Relaxed structures from a DFT study of Hf on Cu's site at the 1/2⟨110⟩ edge dislocation in Cu (Fm-3m)

They can include metastable forms and reference structures, such as a clean host or a free molecule. Learned potentials proposed many of the starting structures, and made any amorphous part.

The defect in the dipole's cell (Cu743Hf), relaxed in PBEsol with the first 502 atoms held:
744
Lattice="39.2928 0 0 0.0652 24.6673 2.1821 0 0 8.7284" pbc="T T T"
Cu 12.999 1.242 0.629
Cu 15.63 1.194 0.639
Cu 18.799 7.198 0.646
Cu 26.096 0.787 0.714
Cu 28.706 0.751 0.716
Cu 31.32 0.75 0.717
Cu 33.928 0.782 0.716
Cu 23.487 0.863 0.704
Cu 36.534 0.855 0.705
Cu 20.872 0.974 0.684
Cu 39.145 0.963 0.687
Cu 18.251 1.096 0.66
Cu 4.413 7.314 0.707
Cu 16.393 7.328 0.745
Cu 6.801 7.376 0.841
Cu 14.007 7.36 0.882
Cu 9.194 7.347 0.952
Cu 11.606 7.337 0.968
Cu 11.69 3.262 1.247
Cu 1.09 3.043 1.344
Cu 19.637 3.057 1.338
Cu 3.714 3.163 1.313
Cu 6.355 3.248 1.277
Cu 14.358 3.248 1.267
Cu 17.007 3.177 1.303
Cu 9.016 3.266 1.251
Cu 25.071 9.005 1.345
Cu 27.552 8.967 1.328
Cu 30.038 8.955 1.322
Cu 32.524 8.962 1.328
Cu 35.009 8.998 1.342
Cu 27.433 2.8 1.384
Cu 30.016 2.782 1.385
Cu 32.599 2.797 1.386
Cu 35.184 2.846 1.381
Cu 22.25 2.94 1.364
Cu 24.846 2.852 1.379
Cu 37.776 2.931 1.367
Cu 22.6 9.085 1.366
Cu 37.483 9.075 1.36
Cu 0.648 9.191 1.385
Cu 20.147 9.207 1.397
Cu 17.708 9.346 1.448
Cu 25.18 15.216 1.362
Cu 34.923 15.206 1.37
Cu 22.742 15.31 1.433
Cu 15.269 9.433 1.52
Cu 20.303 15.45 1.482
Cu 17.848 15.568 1.511
Cu 12.832 9.444 1.587
Cu 10.356 5.27 1.825
Cu 13.034 5.269 1.841
Cu 4.961 5.233 1.935
Cu 15.742 5.24 1.909
Cu 7.671 5.276 1.856
Cu 28.846 17.306 1.912
Cu 31.258 17.299 1.918
Cu 21.044 5.02 2.031
Cu 38.989 5.01 2.039
Cu 2.3 5.124 2.001
Cu 18.425 5.138 1.986
Cu 26.448 17.282 2.005
Cu 33.654 17.268 2.021
Cu 28.745 4.833 2.072
Cu 31.298 4.831 2.073
Cu 23.625 4.925 2.056
Cu 26.189 4.862 2.068
Cu 33.853 4.858 2.071
Cu 36.414 4.918 2.061
Cu 28.811 11.034 2.053
Cu 31.277 11.031 2.054
Cu 33.744 11.046 2.075
Cu 23.883 11.112 2.106
Cu 26.346 11.054 2.075
Cu 36.209 11.102 2.103
Cu 21.429 11.22 2.137
Cu 24.061 17.325 2.143
Cu 18.982 11.357 2.171
Cu 16.533 11.468 2.212
Cu 21.652 17.459 2.234
Cu 27.432 23.404 2.246
Cu 30.076 23.39 2.249
Cu 32.718 23.4 2.246
Cu 24.803 23.457 2.235
Cu 35.344 23.451 2.234
Cu 22.181 23.559 2.213
Cu 19.561 23.681 2.189
Cu 16.947 23.789 2.17
Cu 19.193 17.585 2.266
Cu 14.316 1.224 2.814
Cu 16.941 1.15 2.831
Cu 24.998 6.94 2.784
Cu 27.512 6.899 2.781
Cu 30.03 6.886 2.78
Cu 32.547 6.896 2.782
Cu 35.064 6.934 2.784
Cu 22.495 7.017 2.787
Cu 37.572 7.008 2.784
Cu 0.765 7.115 2.794
Cu 20.02 7.13 2.805
Cu 3.209 7.248 2.841
Cu 25.143 13.148 2.826
Cu 27.597 13.119 2.782
Cu 30.048 13.114 2.764
Cu 32.5 13.112 2.784
Cu 34.956 13.138 2.828
Cu 30.013 0.746 2.898
Cu 24.791 0.82 2.893
Cu 27.4 0.765 2.898
Cu 32.625 0.761 2.899
Cu 35.231 0.814 2.894
Cu 22.18 0.915 2.877
Cu 37.838 0.906 2.879
Cu 19.562 1.036 2.854
Cu 17.591 7.269 2.869
Cu 22.69 13.235 2.871
Cu 20.244 13.369 2.907
Cu 17.794 13.494 2.938
Cu 5.608 7.36 2.953
Cu 15.2 7.36 2.996
Cu 20.692 19.578 3.042
Cu 18.099 19.684 3.009
Cu 12.81 7.347 3.118
Cu 7.995 7.365 3.088
Cu 23.334 19.458 3.099
Cu 10.399 7.336 3.155
Cu 26.039 19.384 3.182
Cu 28.735 19.375 3.229
Cu 31.409 19.37 3.226
Cu 34.108 19.375 3.173
Cu 7.683 3.263 3.444
Cu 10.353 3.264 3.428
Cu 13.026 3.259 3.437
Cu 20.946 2.996 3.534
Cu 39.077 2.984 3.539
Cu 2.4 3.104 3.512
Cu 18.324 3.12 3.504
Cu 5.032 3.214 3.477
Cu 15.685 3.222 3.467
Cu 23.833 9.04 3.537
Cu 26.311 8.982 3.518
Cu 28.795 8.958 3.506
Cu 31.281 8.956 3.506
Cu 33.767 8.975 3.517
Cu 36.248 9.031 3.533
Cu 26.4 15.2 3.506
Cu 28.835 15.202 3.456
Cu 31.267 15.197 3.458
Cu 33.703 15.189 3.514
Cu 26.14 2.821 3.565
Cu 28.725 2.787 3.567
Cu 31.308 2.786 3.568
Cu 33.891 2.817 3.567
Cu 23.549 2.892 3.555
Cu 36.479 2.884 3.558
Cu 21.371 9.142 3.562
Cu 38.715 9.129 3.553
Cu 18.926 9.278 3.602
Cu 36.143 15.245 3.589
Cu 23.96 15.253 3.582
Cu 21.523 15.38 3.643
Cu 14.05 9.445 3.74
Cu 16.489 9.4 3.664
Cu 19.077 15.513 3.68
Cu 16.613 15.611 3.704
Cu 22.108 21.536 3.732
Cu 19.487 21.659 3.703
Cu 16.885 21.76 3.683
Cu 24.745 21.429 3.769
Cu 27.402 21.386 3.801
Cu 30.075 21.38 3.811
Cu 32.746 21.379 3.798
Cu 35.399 21.422 3.766
Cu 9.018 5.274 4.016
Cu 11.693 5.269 4.009
Cu 17.093 5.196 4.133
Cu 6.315 5.265 4.074
Cu 14.385 5.262 4.051
Cu 27.644 17.294 4.13
Cu 30.053 17.308 4.084
Cu 32.459 17.282 4.141
Cu 24.909 4.889 4.246
Cu 35.132 4.884 4.25
Cu 22.338 4.968 4.228
Cu 37.699 4.961 4.234
Cu 0.993 5.065 4.204
Cu 19.741 5.077 4.194
Cu 3.622 5.183 4.154
Cu 27.579 11.041 4.244
Cu 30.044 11.031 4.232
Cu 32.511 11.035 4.245
Cu 27.468 4.844 4.253
Cu 30.021 4.828 4.255
Cu 32.575 4.841 4.255
Cu 25.114 11.077 4.273
Cu 34.978 11.068 4.271
Cu 37.438 11.149 4.3
Cu 22.654 11.16 4.304
Cu 20.205 11.288 4.336
Cu 25.255 17.287 4.257
Cu 34.846 17.277 4.274
Cu 15.642 23.831 4.346
Cu 17.758 11.419 4.373
Cu 15.305 11.501 4.418
Cu 22.862 17.388 4.38
Cu 20.428 17.526 4.438
Cu 26.115 23.425 4.424
Cu 28.753 23.394 4.43
Cu 31.399 23.391 4.43
Cu 34.033 23.419 4.424
Cu 23.492 23.503 4.407
Cu 36.653 23.495 4.406
Cu 20.87 23.62 4.383
Cu 18.253 23.739 4.361
Cu 17.949 17.636 4.453
Cu 20.872 0.974 5.048
Cu 18.251 1.096 5.024
Cu 12.999 1.242 4.993
Cu 15.63 1.194 5.003
Cu 26.254 6.915 4.964
Cu 28.771 6.889 4.962
Cu 31.288 6.888 4.963
Cu 33.806 6.911 4.966
Cu 23.744 6.974 4.967
Cu 36.32 6.966 4.966
Cu 21.253 7.069 4.975
Cu 38.819 7.058 4.969
Cu 1.993 7.179 4.992
Cu 18.799 7.198 5.011
Cu 26.37 13.128 4.984
Cu 28.823 13.116 4.951
Cu 31.274 13.112 4.952
Cu 33.728 13.119 4.987
Cu 23.916 13.183 5.031
Cu 36.183 13.174 5.033
Cu 26.096 0.787 5.079
Cu 28.706 0.751 5.08
Cu 31.32 0.75 5.081
Cu 33.928 0.782 5.08
Cu 23.487 0.863 5.068
Cu 36.534 0.855 5.07
Cu 39.145 0.963 5.051
Cu 4.413 7.314 5.071
Cu 16.393 7.328 5.109
Cu 21.467 13.3 5.072
Cu 19.02 13.436 5.105
Cu 16.565 13.54 5.136
Cu 6.801 7.376 5.206
Cu 14.007 7.36 5.246
Cu 22.005 19.517 5.248
Cu 19.391 19.634 5.205
Cu 16.812 19.727 5.182
Cu 9.194 7.347 5.316
Cu 11.606 7.337 5.332
Cu 24.681 19.411 5.322
Cu 35.464 19.403 5.313
Cu 27.392 19.376 5.395
Cu 30.071 19.374 5.415
Cu 32.754 19.367 5.389
Cu 6.355 3.248 5.641
Cu 14.358 3.248 5.632
Cu 9.016 3.266 5.615
Cu 11.69 3.262 5.612
Cu 30.051 15.202 5.632
Cu 27.433 2.8 5.749
Cu 35.184 2.846 5.746
Cu 22.25 2.94 5.728
Cu 24.846 2.852 5.743
Cu 37.776 2.931 5.731
Cu 1.09 3.043 5.708
Cu 19.637 3.057 5.702
Cu 3.714 3.163 5.677
Cu 17.007 3.177 5.668
Cu 25.071 9.005 5.709
Cu 27.552 8.967 5.693
Cu 30.038 8.955 5.686
Cu 32.524 8.962 5.692
Cu 35.009 8.998 5.707
Cu 22.6 9.085 5.73
Cu 37.483 9.075 5.724
Cu 25.18 15.216 5.727
Cu 27.619 15.199 5.657
Cu 32.484 15.189 5.662
Cu 34.923 15.206 5.734
Cu 30.016 2.782 5.75
Cu 32.599 2.797 5.75
Cu 0.648 9.191 5.75
Cu 20.147 9.207 5.761
Cu 17.708 9.346 5.812
Cu 22.742 15.31 5.798
Cu 20.303 15.45 5.846
Cu 15.269 9.433 5.884
Cu 17.848 15.568 5.875
Cu 23.424 21.477 5.933
Cu 20.795 21.598 5.898
Cu 18.184 21.713 5.874
Cu 12.832 9.444 5.951
Cu 26.071 21.399 5.969
Cu 28.737 21.382 5.991
Cu 31.411 21.378 5.99
Cu 34.075 21.391 5.966
Cu 7.671 5.276 6.22
Cu 10.356 5.27 6.189
Cu 13.034 5.268 6.205
Cu 18.425 5.138 6.35
Cu 4.961 5.233 6.299
Cu 15.742 5.24 6.273
Cu 28.846 17.306 6.276
Cu 31.258 17.299 6.282
Cu 28.745 4.833 6.436
Cu 31.298 4.831 6.437
Cu 23.625 4.925 6.421
Cu 26.189 4.862 6.432
Cu 33.853 4.858 6.435
Cu 36.414 4.918 6.425
Cu 21.044 5.02 6.395
Cu 38.989 5.01 6.403
Cu 2.3 5.124 6.365
Cu 28.811 11.034 6.417
Cu 31.277 11.031 6.418
Cu 33.744 11.046 6.439
Cu 26.346 11.054 6.439
Cu 26.448 17.282 6.369
Cu 33.654 17.268 6.385
Cu 23.883 11.112 6.471
Cu 36.209 11.102 6.468
Cu 21.429 11.22 6.501
Cu 18.982 11.357 6.535
Cu 24.061 17.325 6.507
Cu 16.947 23.789 6.534
Cu 16.533 11.468 6.577
Cu 21.652 17.459 6.599
Cu 19.193 17.585 6.631
Cu 27.432 23.404 6.61
Cu 30.076 23.39 6.613
Cu 32.718 23.4 6.61
Cu 24.803 23.457 6.599
Cu 35.344 23.451 6.598
Cu 22.181 23.559 6.577
Cu 19.561 23.681 6.553
Cu 24.998 6.94 7.148
Cu 27.512 6.899 7.145
Cu 30.03 6.886 7.144
Cu 32.547 6.896 7.146
Cu 35.064 6.934 7.148
Cu 37.572 7.008 7.148
Cu 27.597 13.119 7.146
Cu 30.049 13.114 7.128
Cu 32.5 13.112 7.148
Cu 22.18 0.915 7.241
Cu 37.838 0.906 7.243
Cu 19.562 1.036 7.218
Cu 14.316 1.224 7.178
Cu 16.941 1.15 7.195
Cu 22.495 7.017 7.151
Cu 0.765 7.115 7.157
Cu 20.02 7.13 7.168
Cu 3.209 7.248 7.204
Cu 17.591 7.269 7.233
Cu 25.143 13.148 7.19
Cu 34.956 13.138 7.192
Cu 22.69 13.235 7.235
Cu 30.013 0.746 7.262
Cu 24.791 0.82 7.256
Cu 27.4 0.765 7.262
Cu 32.625 0.761 7.263
Cu 35.231 0.814 7.258
Cu 5.608 7.36 7.316
Cu 20.244 13.369 7.271
Cu 17.794 13.494 7.303
Cu 15.2 7.36 7.36
Cu 20.692 19.578 7.406
Cu 18.099 19.684 7.374
Cu 10.399 7.336 7.519
Cu 12.809 7.347 7.482
Cu 7.995 7.365 7.452
Cu 26.039 19.384 7.546
Cu 34.108 19.375 7.537
Cu 23.334 19.458 7.463
Cu 28.735 19.375 7.593
Cu 31.409 19.37 7.59
Cu 5.032 3.214 7.841
Cu 15.685 3.222 7.83
Cu 7.683 3.263 7.808
Cu 10.353 3.264 7.792
Cu 13.026 3.259 7.801
Cu 28.835 15.202 7.82
Cu 31.267 15.197 7.823
Cu 26.14 2.821 7.929
Cu 28.725 2.787 7.931
Cu 31.308 2.786 7.932
Cu 33.891 2.817 7.931
Cu 23.549 2.892 7.919
Cu 36.479 2.884 7.921
Cu 20.946 2.996 7.898
Cu 39.077 2.984 7.902
Cu 2.4 3.104 7.875
Cu 18.324 3.12 7.868
Cu 23.833 9.04 7.901
Cu 26.311 8.982 7.882
Cu 28.795 8.958 7.869
Cu 31.281 8.956 7.869
Cu 33.767 8.975 7.881
Cu 36.248 9.031 7.896
Cu 21.371 9.142 7.926
Cu 38.715 9.129 7.917
Cu 26.4 15.2 7.871
Cu 33.703 15.189 7.878
Cu 23.96 15.253 7.947
Cu 18.926 9.278 7.965
Cu 16.489 9.4 8.028
Cu 36.143 15.245 7.954
Cu 21.523 15.379 8.007
Cu 19.077 15.513 8.045
Cu 16.885 21.76 8.048
Cu 14.05 9.445 8.104
Cu 16.613 15.611 8.069
Cu 24.745 21.429 8.134
Cu 35.399 21.422 8.13
Cu 22.108 21.536 8.097
Cu 19.487 21.659 8.067
Cu 27.402 21.386 8.165
Cu 30.075 21.38 8.176
Cu 32.746 21.379 8.162
Cu 6.315 5.265 8.438
Cu 9.018 5.274 8.38
Cu 11.693 5.269 8.373
Cu 14.385 5.262 8.414
Cu 30.053 17.308 8.448
Cu 3.622 5.183 8.518
Cu 17.093 5.196 8.497
Cu 27.644 17.294 8.494
Cu 32.459 17.282 8.506
Cu 27.468 4.844 8.616
Cu 30.021 4.828 8.618
Cu 32.575 4.841 8.619
Cu 24.909 4.889 8.609
Cu 35.132 4.884 8.613
Cu 22.338 4.968 8.592
Cu 37.699 4.961 8.597
Cu 0.993 5.065 8.568
Cu 19.741 5.077 8.558
Cu 27.579 11.041 8.608
Cu 30.044 11.031 8.596
Cu 32.511 11.035 8.608
Cu 25.114 11.077 8.637
Cu 34.978 11.068 8.635
Cu 25.255 17.287 8.622
Cu 34.846 17.277 8.638
Cu 37.438 11.149 8.663
Cu 22.654 11.16 8.668
Cu 20.205 11.288 8.699
Cu 17.758 11.419 8.737
Cu 22.862 17.388 8.744
Cu 20.87 23.62 8.748
Cu 18.253 23.739 8.725
Cu 15.642 23.831 8.711
Cu 15.305 11.501 8.782
Cu 20.428 17.526 8.803
Cu 17.949 17.636 8.818
Cu 26.115 23.425 8.789
Cu 28.753 23.394 8.795
Cu 31.399 23.391 8.795
Cu 34.033 23.419 8.789
Cu 23.492 23.503 8.771
Cu 36.653 23.495 8.771
Cu 26.254 6.915 9.328
Cu 28.771 6.889 9.326
Cu 31.288 6.888 9.327
Cu 33.806 6.911 9.329
Cu 23.744 6.974 9.331
Cu 36.32 6.966 9.33
Cu 21.253 7.069 9.338
Cu 38.819 7.058 9.332
Cu 26.37 13.128 9.349
Cu 28.823 13.116 9.315
Cu 31.274 13.112 9.317
Cu 1.993 7.179 9.356
Cu 33.728 13.119 9.352
Cu 23.916 13.183 9.396
Cu 36.183 13.174 9.398
Cu 21.467 13.3 9.436
Cu 19.02 13.436 9.47
Cu 16.565 13.54 9.501
Cu 16.812 19.727 9.546
Cu 22.005 19.517 9.613
Cu 19.391 19.634 9.57
Cu 24.681 19.411 9.687
Cu 35.464 19.403 9.677
Cu 27.392 19.376 9.76
Cu 30.071 19.374 9.78
Cu 32.754 19.367 9.753
Cu 27.619 15.199 10.022
Cu 30.051 15.202 9.997
Cu 32.484 15.189 10.027
Cu 18.184 21.713 10.239
Cu 26.071 21.399 10.334
Cu 34.075 21.391 10.331
Cu 23.424 21.477 10.297
Cu 20.795 21.598 10.263
Cu 28.737 21.382 10.356
Cu 31.411 21.378 10.355
Cu 5.088 1.188 0.639
Cu 7.713 1.243 0.626
Cu 10.354 1.256 0.625
Cu 2.469 1.085 0.663
Cu 3.088 9.327 1.432
Cu 37.357 15.302 1.439
Cu 5.526 9.428 1.502
Cu 0.501 15.438 1.483
Cu 2.956 15.558 1.512
Cu 15.38 15.642 1.531
Cu 12.901 15.677 1.544
Cu 10.4 9.44 1.609
Cu 7.967 9.45 1.576
Cu 5.433 15.631 1.558
Cu 7.927 15.671 1.573
Cu 10.417 15.687 1.551
Cu 38.663 11.206 2.131
Cu 6.505 23.871 2.14
Cu 1.816 11.342 2.163
Cu 4.265 11.456 2.208
Cu 36.036 17.319 2.159
Cu 38.443 17.452 2.245
Cu 37.959 23.552 2.215
Cu 1.283 23.672 2.193
Cu 3.898 23.783 2.165
Cu 9.115 23.898 2.151
Cu 11.731 23.897 2.162
Cu 14.342 23.865 2.162
Cu 6.721 11.502 2.266
Cu 9.176 11.526 2.291
Cu 11.627 11.527 2.29
Cu 14.08 11.516 2.258
Cu 1.605 17.576 2.273
Cu 4.07 17.668 2.278
Cu 6.637 17.728 2.276
Cu 14.201 17.732 2.276
Cu 16.703 17.677 2.273
Cu 9.21 17.755 2.279
Cu 11.694 17.756 2.279
Cu 3.779 1.141 2.831
Cu 6.399 1.226 2.811
Cu 9.032 1.254 2.805
Cu 11.678 1.252 2.808
Cu 1.16 1.023 2.857
Cu 37.406 13.224 2.87
Cu 0.556 13.354 2.903
Cu 3.004 13.479 2.937
Cu 5.468 13.562 2.982
Cu 7.939 13.599 3.008
Cu 10.41 13.606 3.007
Cu 12.874 13.601 2.993
Cu 15.337 13.57 2.968
Cu 0.136 19.57 3.043
Cu 2.726 19.676 3.012
Cu 5.3 19.76 2.961
Cu 7.871 19.807 2.957
Cu 10.43 19.818 2.989
Cu 12.982 19.806 2.991
Cu 15.535 19.762 2.994
Cu 36.8 19.451 3.092
Cu 1.868 9.255 3.586
Cu 4.307 9.383 3.646
Cu 38.573 15.369 3.646
Cu 6.544 21.854 3.631
Cu 6.747 9.44 3.726
Cu 1.719 15.498 3.68
Cu 4.18 15.591 3.704
Cu 6.679 15.662 3.747
Cu 9.185 15.673 3.733
Cu 11.667 15.681 3.73
Cu 14.143 15.663 3.72
Cu 38.028 21.529 3.733
Cu 1.353 21.649 3.705
Cu 3.957 21.752 3.674
Cu 14.3 21.829 3.677
Cu 9.128 21.858 3.663
Cu 11.714 21.859 3.675
Cu 9.184 9.441 3.781
Cu 11.618 9.434 3.784
Cu 0.593 11.272 4.329
Cu 5.202 23.83 4.336
Cu 7.809 23.887 4.33
Cu 10.42 23.899 4.337
Cu 13.034 23.883 4.342
Cu 3.033 11.39 4.363
Cu 5.491 11.484 4.413
Cu 37.235 17.383 4.394
Cu 0.372 17.516 4.442
Cu 5.333 17.7 4.389
Cu 7.944 17.742 4.388
Cu 39.271 23.609 4.384
Cu 2.595 23.728 4.359
Cu 7.95 11.515 4.458
Cu 10.409 11.51 4.474
Cu 12.853 11.523 4.46
Cu 2.837 17.622 4.463
Cu 12.948 17.746 4.455
Cu 15.452 17.709 4.457
Cu 10.45 17.753 4.466
Cu 2.468 1.086 5.027
Cu 5.087 1.19 5.003
Cu 7.713 1.246 4.99
Cu 10.356 1.258 4.989
Cu 38.628 13.288 5.071
Cu 1.776 13.419 5.103
Cu 4.219 13.492 5.129
Cu 6.585 19.852 5.109
Cu 6.704 13.559 5.171
Cu 9.19 13.569 5.182
Cu 11.644 13.603 5.186
Cu 14.105 13.591 5.165
Cu 38.123 19.51 5.244
Cu 1.439 19.624 5.204
Cu 4.026 19.715 5.178
Cu 9.138 19.807 5.166
Cu 11.702 19.813 5.169
Cu 14.258 19.787 5.173
Cu 3.088 9.325 5.797
Cu 37.356 15.302 5.803
Cu 5.245 21.814 5.847
Cu 7.842 21.868 5.841
Cu 10.422 21.863 5.85
Cu 5.526 9.425 5.866
Cu 7.967 9.447 5.94
Cu 0.496 15.437 5.85
Cu 2.942 15.548 5.874
Cu 5.399 15.562 5.88
Cu 7.962 15.602 5.898
Cu 15.38 15.642 5.895
Cu 10.43 15.677 5.913
Cu 12.906 15.675 5.911
Cu 36.715 21.471 5.932
Cu 39.338 21.59 5.897
Cu 2.656 21.704 5.869
Cu 13.007 21.849 5.855
Cu 15.592 21.8 5.861
Cu 10.401 9.438 5.974
Cu 38.664 11.207 6.496
Cu 1.817 11.34 6.529
Cu 36.029 17.319 6.522
Cu 3.895 23.788 6.531
Cu 6.505 23.872 6.514
Cu 9.118 23.903 6.517
Cu 11.729 23.897 6.521
Cu 14.339 23.863 6.525
Cu 4.264 11.45 6.573
Cu 6.721 11.502 6.622
Cu 14.079 11.517 6.624
Cu 38.429 17.452 6.608
Cu 1.567 17.576 6.637
Cu 4.03 17.671 6.641
Hf 6.639 17.735 6.645
Cu 14.214 17.732 6.64
Cu 16.71 17.677 6.637
Cu 9.249 17.757 6.642
Cu 11.732 17.755 6.643
Cu 37.961 23.551 6.577
Cu 1.286 23.671 6.553
Cu 9.177 11.52 6.656
Cu 11.627 11.526 6.656
Cu 1.153 1.03 7.225
Cu 3.778 1.143 7.196
Cu 6.398 1.229 7.173
Cu 9.031 1.257 7.17
Cu 11.684 1.259 7.176
Cu 37.407 13.226 7.235
Cu 0.56 13.357 7.272
Cu 3.01 13.483 7.303
Cu 5.468 13.543 7.343
Cu 15.335 13.571 7.333
Cu 7.94 13.578 7.371
Cu 10.404 13.611 7.373
Cu 12.871 13.603 7.362
Cu 0.133 19.57 7.404
Cu 2.707 19.686 7.376
Cu 5.245 19.828 7.376
Cu 10.448 19.83 7.354
Cu 12.986 19.807 7.353
Cu 15.535 19.762 7.358
Cu 7.922 19.883 7.371
Cu 36.801 19.45 7.456
Cu 1.869 9.258 7.952
Cu 4.307 9.386 8.012
Cu 38.574 15.371 8.012
Cu 1.73 15.504 8.047
Cu 6.543 21.85 8.025
Cu 14.3 21.83 8.041
Cu 9.163 21.903 8.043
Cu 11.723 21.867 8.038
Cu 6.747 9.444 8.089
Cu 9.184 9.444 8.147
Cu 4.203 15.611 8.07
Cu 6.681 15.59 8.143
Cu 9.162 15.692 8.098
Cu 11.656 15.686 8.097
Cu 14.141 15.664 8.086
Cu 38.027 21.529 8.096
Cu 1.343 21.655 8.069
Cu 3.919 21.792 8.054
Cu 11.616 9.44 8.151
Cu 0.596 11.274 8.694
Cu 3.041 11.405 8.732
Cu 39.267 23.612 8.75
Cu 2.577 23.747 8.731
Cu 5.2 23.833 8.703
Cu 7.81 23.891 8.697
Cu 10.436 23.919 8.71
Cu 13.037 23.886 8.707
Cu 5.492 11.489 8.781
Cu 7.949 11.52 8.827
Cu 10.4 11.528 8.842
Cu 12.851 11.525 8.825
Cu 37.235 17.383 8.757
Cu 0.371 17.518 8.815
Cu 2.835 17.632 8.818
Cu 12.949 17.749 8.828
Cu 15.452 17.71 8.82
Cu 10.451 17.764 8.821
Cu 5.328 17.706 8.895
Cu 7.947 17.749 8.896
Cu 38.63 13.288 9.434
Cu 1.785 13.425 9.467
Cu 4.24 13.532 9.504
Cu 11.636 13.611 9.55
Cu 14.103 13.591 9.529
Cu 3.994 19.731 9.549
Cu 6.587 19.78 9.503
Cu 9.17 19.826 9.536
Cu 11.715 19.82 9.538
Cu 14.259 19.789 9.538
Cu 6.704 13.555 9.564
Cu 9.17 13.61 9.555
Cu 38.121 19.51 9.611
Cu 1.425 19.629 9.573
Cu 2.645 21.71 10.24
Cu 5.248 21.795 10.204
Cu 7.84 21.848 10.199
Cu 15.593 21.801 10.226
Cu 10.432 21.869 10.22
Cu 13.012 21.852 10.224
Cu 36.713 21.472 10.296
Cu 39.333 21.593 10.267
